Relaxed structures from a DFT study of one Cs atom on free-standing pristine monolayer 1H-WS2

They can include metastable forms and reference structures, such as a clean host or a free molecule. Learned potentials proposed many of the starting structures, and made any amorphous part.

A slab (CsS54W27, net moment 1 μB), relaxed in r2SCAN+rVV10:
82
Lattice="14.2655 8.2362 0 -14.2655 8.2362 0 0 0 17" pbc="T T F"
S -1.589 0.918 5.513
S 1.588 0.92 5.513
S -6.342 3.663 5.512
S -3.175 3.666 5.511
S -0.001 3.665 5.511
S 3.174 3.667 5.511
S 6.34 3.663 5.513
S -11.091 6.405 5.513
S -7.926 6.407 5.513
S -4.758 6.407 5.512
S -1.586 6.407 5.512
S 1.585 6.409 5.512
S 4.755 6.407 5.512
S 7.924 6.407 5.513
S 11.089 6.404 5.512
S -3.173 9.15 5.511
S -0.002 9.148 5.511
S -9.505 9.152 5.51
S -6.339 9.152 5.512
S 3.171 9.151 5.511
S 6.337 9.153 5.512
S 9.503 9.151 5.51
S -4.757 11.895 5.513
S -1.589 11.891 5.508
S 1.587 11.892 5.508
S 4.755 11.896 5.513
S -0.001 14.636 5.513
W -3.183 1.837 7.068
W -0.001 1.838 7.068
W 3.181 1.838 7.068
W -7.926 4.577 7.073
W -4.759 4.579 7.073
W -1.587 4.578 7.073
W 1.586 4.579 7.073
W 4.758 4.58 7.073
W 7.924 4.577 7.074
W -12.676 7.319 7.067
W -9.508 7.323 7.073
W -6.34 7.322 7.073
W -3.173 7.321 7.073
W -0.001 7.321 7.073
W 3.171 7.322 7.073
W 6.339 7.323 7.073
W 9.506 7.322 7.073
W 12.673 7.318 7.067
W -7.923 10.068 7.073
W -4.756 10.066 7.073
W -1.588 10.063 7.072
W 1.585 10.064 7.072
W 4.754 10.066 7.073
W 7.921 10.068 7.073
W -3.171 12.808 7.073
W -0.001 12.796 7.067
W 3.169 12.808 7.073
S -1.597 0.923 8.618
S 1.595 0.924 8.618
S -6.342 3.663 8.634
S -3.176 3.665 8.632
S -0.001 3.664 8.633
S 3.174 3.666 8.631
S 6.34 3.663 8.634
S -11.093 6.405 8.632
S -7.925 6.407 8.634
S -4.757 6.407 8.634
S -1.586 6.408 8.633
S 1.585 6.409 8.633
S 4.755 6.408 8.634
S 7.923 6.407 8.634
S 11.091 6.404 8.632
S -0.001 9.149 8.632
S -9.505 9.153 8.632
S -6.339 9.152 8.634
S -3.172 9.15 8.633
S 3.17 9.151 8.633
S 6.337 9.153 8.634
S 9.503 9.153 8.632
S -4.757 11.895 8.633
S -1.587 11.891 8.631
S 1.584 11.891 8.632
S 4.755 11.895 8.633
S -0.001 14.625 8.615
Cs -0.001 16.434 11.492

A slab (CsS54W27, net moment 1 μB), relaxed in r2SCAN+rVV10:
82
Lattice="14.2655 8.2362 0 -14.2655 8.2362 0 0 0 17" pbc="T T F"
Cs -1.577 15.56 5.514
S -1.575 0.938 8.376
S 1.599 0.922 8.361
S -6.333 3.669 8.362
S -3.164 3.669 8.364
S 0.013 3.669 8.364
S 3.183 3.669 8.362
S 6.35 3.665 8.363
S -11.08 6.411 8.364
S -7.915 6.41 8.362
S -4.746 6.41 8.362
S -1.575 6.41 8.363
S 1.595 6.41 8.362
S 4.764 6.41 8.362
S 7.93 6.411 8.364
S 11.089 6.401 8.376
S -9.496 9.156 8.362
S -6.33 9.155 8.362
S -3.163 9.151 8.362
S 0.012 9.151 8.362
S 3.18 9.155 8.362
S 6.345 9.156 8.362
S 9.516 9.158 8.361
S -4.747 11.896 8.364
S -1.575 11.896 8.361
S 1.597 11.896 8.364
S 4.765 11.901 8.363
S 0.026 14.637 8.376
W -3.171 1.84 9.926
W 0.02 1.84 9.926
W 3.184 1.836 9.921
W -7.917 4.581 9.923
W -4.747 4.582 9.923
W -1.575 4.58 9.924
W 1.597 4.582 9.923
W 4.766 4.581 9.923
W 7.935 4.58 9.924
W -12.66 7.331 9.926
W -9.498 7.326 9.923
W -6.331 7.325 9.923
W -3.161 7.323 9.923
W 0.01 7.323 9.923
W 3.18 7.325 9.923
W 6.347 7.326 9.923
W 9.509 7.331 9.926
W 12.69 7.325 9.922
W -7.913 10.071 9.923
W -4.747 10.068 9.923
W -1.575 10.066 9.921
W 1.596 10.068 9.923
W 4.763 10.071 9.923
W 7.931 10.073 9.921
W -3.16 12.804 9.926
W 0.01 12.804 9.926
W 3.18 12.816 9.924
S -1.575 0.922 11.478
S 1.6 0.922 11.486
S -6.333 3.666 11.483
S -3.164 3.667 11.485
S 0.013 3.667 11.485
S 3.182 3.667 11.483
S 6.349 3.664 11.484
S -11.082 6.411 11.485
S -7.915 6.41 11.485
S -4.746 6.41 11.484
S -1.575 6.41 11.484
S 1.595 6.41 11.484
S 4.765 6.41 11.484
S 7.931 6.411 11.485
S 11.102 6.408 11.478
S -9.498 9.156 11.483
S -6.33 9.155 11.485
S -3.161 9.152 11.483
S 0.01 9.152 11.483
S 3.18 9.155 11.484
S 6.347 9.157 11.483
S 9.515 9.158 11.486
S -4.746 11.897 11.485
S -1.575 11.894 11.486
S 1.595 11.897 11.485
S 4.765 11.9 11.484
S 0.012 14.644 11.478
